Relaxed structures from a DFT study of the etch step PF3(g) → F (on 1 Ti) + PF2 (on 1 O and 1 Ti) (PF3 breaking its P-F bond) on bare rutile TiO2(110)

They can include metastable forms and reference structures, such as a clean host or a free molecule. Learned potentials proposed many of the starting structures, and made any amorphous part.

A slab (F3H12O78PTi36), relaxed in r2SCAN+rVV10 with the first 54 atoms held:
130
Lattice="10.9719 0 0 3.3121 10.4601 0 0 0 25" pbc="T T F"
H 0.693 0.504 6
H 3.074 2.247 6
H 5.455 3.991 6
H 7.835 5.734 6
H 10.216 7.477 6
H 12.597 9.221 6
H 6.201 1.511 6.433
O 2.484 1.582 6.391
O 4.865 3.325 6.391
H 8.581 3.255 6.433
H 10.962 4.998 6.433
O 7.245 5.068 6.391
H 2.371 6.741 6.433
O 9.626 6.812 6.391
H 4.751 8.485 6.433
O 12.007 8.555 6.391
H 7.132 10.228 6.433
O 3.415 10.299 6.391
O 6.676 0.872 7.001
O 9.057 2.615 7.001
O 11.438 4.358 7.001
O 2.846 6.102 7.001
O 5.227 7.845 7.001
O 7.608 9.588 7.001
Ti 0 0 8.27
Ti 5.486 0 8.27
O 9.032 0.152 8.27
O 4.321 1.591 8.27
Ti 2.381 1.743 8.27
Ti 7.867 1.743 8.27
O 11.413 1.895 8.27
O 6.701 3.335 8.27
Ti 4.761 3.487 8.27
Ti 10.247 3.487 8.27
O 2.821 3.639 8.27
O 9.082 5.078 8.27
Ti 1.656 5.23 8.27
Ti 7.142 5.23 8.27
O 5.202 5.382 8.27
O 11.463 6.821 8.27
Ti 4.037 6.973 8.27
Ti 9.523 6.973 8.27
O 7.583 7.125 8.27
O 2.871 8.565 8.27
Ti 6.417 8.717 8.27
Ti 11.903 8.717 8.27
O 9.963 8.869 8.27
O 5.252 10.308 8.27
O 6.676 0.872 9.538
O 9.057 2.615 9.538
O 11.438 4.358 9.538
O 2.846 6.102 9.538
O 5.227 7.845 9.538
O 7.608 9.588 9.538
O 2.397 1.728 10.312
O 4.778 3.474 10.306
O 7.162 5.22 10.305
O 9.542 6.962 10.305
O 11.926 8.707 10.305
O 3.337 10.452 10.312
Ti 1.233 0.832 11.491
Ti 3.605 2.571 11.471
Ti 5.988 4.317 11.462
O 4.812 5.922 11.549
Ti 8.374 6.063 11.467
Ti 10.758 7.809 11.462
O 9.577 9.411 11.549
Ti 13.142 9.555 11.471
O 8.642 0.694 11.552
O 4.74 1.029 11.563
O 11.023 2.438 11.558
O 7.119 2.773 11.557
O 2.432 4.181 11.553
O 9.5 4.518 11.556
O 11.882 6.261 11.557
O 7.194 7.666 11.55
O 3.291 8.003 11.564
O 5.671 9.747 11.573
Ti 6.709 0.839 11.685
Ti 9.089 2.582 11.679
Ti 11.471 4.326 11.679
Ti 2.879 6.068 11.686
Ti 5.26 7.809 11.686
Ti 7.644 9.553 11.685
O 4.781 3.482 12.841
O 7.156 5.224 12.844
O 9.537 6.967 12.844
O 11.915 8.705 12.841
O 2.403 1.744 12.853
O 3.317 10.449 12.852
O 6.697 0.857 13.53
O 9.066 2.61 13.523
O 11.45 4.356 13.523
O 2.864 6.085 13.53
O 5.251 7.811 13.527
O 7.643 9.563 13.528
Ti 4.78 3.475 14.635
Ti 7.154 5.222 14.638
Ti 9.539 6.968 14.638
Ti 11.923 8.703 14.635
Ti 2.403 1.729 14.663
Ti 3.329 10.446 14.662
O 9.068 0.094 14.948
O 4.32 1.624 14.949
O 11.453 1.852 14.919
O 2.878 3.596 14.948
O 2.853 8.584 14.949
O 5.248 10.326 14.886
Ti 7.883 1.73 15.01
O 6.696 3.366 14.964
Ti 10.253 3.492 14.988
O 9.069 5.108 14.967
Ti 1.677 5.218 15.011
O 5.252 5.332 14.971
O 11.446 6.844 14.964
Ti 4.056 6.962 15.015
O 7.63 7.073 14.971
Ti 6.437 8.705 15.006
O 10.009 8.815 14.971
Ti 8.818 10.447 15.014
O 6.696 0.862 16.078
O 9.097 2.586 16.071
O 11.465 4.32 16.072
O 2.862 6.089 16.078
O 5.237 7.85 16.075
O 7.612 9.589 16.075
F 0.208 0.195 17.119
F 2.144 1.615 17.115
P 0.728 1.517 17.879
F 1.282 0.766 19.134

A slab (F3H12O78PTi36), relaxed in r2SCAN+rVV10 with the first 54 atoms held:
130
Lattice="10.9719 0 0 3.3121 10.4601 0 0 0 25" pbc="T T F"
H 0.693 0.504 6
H 3.074 2.247 6
H 5.455 3.991 6
H 7.835 5.734 6
H 10.216 7.477 6
H 12.597 9.221 6
H 6.201 1.511 6.433
O 2.484 1.582 6.391
O 4.865 3.325 6.391
H 8.581 3.255 6.433
H 10.962 4.998 6.433
O 7.245 5.068 6.391
H 2.371 6.741 6.433
O 9.626 6.812 6.391
H 4.751 8.485 6.433
O 12.007 8.555 6.391
H 7.132 10.228 6.433
O 3.415 10.299 6.391
O 6.676 0.872 7.001
O 9.057 2.615 7.001
O 11.438 4.358 7.001
O 2.846 6.102 7.001
O 5.227 7.845 7.001
O 7.608 9.588 7.001
Ti 0 0 8.27
Ti 5.486 0 8.27
O 9.032 0.152 8.27
O 4.321 1.591 8.27
Ti 2.381 1.743 8.27
Ti 7.867 1.743 8.27
O 11.413 1.895 8.27
O 6.701 3.335 8.27
Ti 4.761 3.487 8.27
Ti 10.247 3.487 8.27
O 2.821 3.639 8.27
O 9.082 5.078 8.27
Ti 1.656 5.23 8.27
Ti 7.142 5.23 8.27
O 5.202 5.382 8.27
O 11.463 6.821 8.27
Ti 4.037 6.973 8.27
Ti 9.523 6.973 8.27
O 7.583 7.125 8.27
O 2.871 8.565 8.27
Ti 6.417 8.717 8.27
Ti 11.903 8.717 8.27
O 9.963 8.869 8.27
O 5.252 10.308 8.27
O 6.676 0.872 9.538
O 9.057 2.615 9.538
O 11.438 4.358 9.538
O 2.846 6.102 9.538
O 5.227 7.845 9.538
O 7.608 9.588 9.538
O 2.394 1.727 10.307
O 4.782 3.478 10.304
O 7.161 5.22 10.307
O 9.541 6.962 10.305
O 11.93 8.71 10.308
O 3.331 10.448 10.315
Ti 1.222 0.829 11.485
Ti 3.607 2.573 11.455
Ti 5.99 4.321 11.468
Ti 8.373 6.066 11.467
Ti 10.758 7.811 11.457
Ti 13.14 9.557 11.488
O 8.643 0.694 11.558
O 4.739 1.03 11.557
O 11.024 2.437 11.557
O 7.118 2.775 11.557
O 2.432 4.18 11.551
O 9.501 4.519 11.556
O 4.813 5.923 11.553
O 11.882 6.26 11.557
O 7.195 7.667 11.553
O 3.291 8.003 11.568
O 9.575 9.411 11.551
O 5.671 9.746 11.567
Ti 6.707 0.839 11.68
Ti 9.086 2.585 11.683
Ti 11.47 4.326 11.68
Ti 2.878 6.069 11.687
Ti 5.258 7.812 11.688
Ti 7.639 9.555 11.686
O 2.405 1.74 12.836
O 4.777 3.479 12.843
O 7.157 5.223 12.846
O 9.538 6.966 12.844
O 11.913 8.7 12.839
O 3.329 10.452 12.867
O 6.689 0.864 13.526
O 9.065 2.616 13.523
O 11.452 4.351 13.527
O 2.863 6.081 13.53
O 5.25 7.824 13.531
O 7.632 9.573 13.53
Ti 2.4 1.733 14.628
Ti 4.777 3.477 14.637
Ti 7.154 5.225 14.64
Ti 9.54 6.965 14.638
Ti 11.919 8.705 14.633
Ti 3.324 10.456 14.692
O 9.055 0.097 14.917
O 11.472 1.865 14.926
O 2.85 8.586 14.942
O 5.251 10.344 14.941
O 4.314 1.624 14.96
Ti 7.872 1.732 14.999
O 6.693 3.367 14.968
Ti 10.265 3.489 14.997
O 2.872 3.59 14.964
O 9.066 5.104 14.969
Ti 1.675 5.22 15.015
O 5.248 5.332 14.968
O 11.445 6.845 14.962
Ti 4.052 6.965 15.015
O 7.628 7.074 14.969
Ti 6.432 8.708 15.014
O 10.006 8.814 14.964
Ti 8.812 10.447 15.014
O 6.697 0.862 16.073
O 9.103 2.564 16.074
O 11.453 4.338 16.076
O 2.86 6.093 16.079
O 5.236 7.845 16.077
O 7.621 9.581 16.078
F 10.901 0.096 17.027
P 10.454 1.163 18.183
F 8.978 0.663 18.3
F 11.048 0.318 19.366
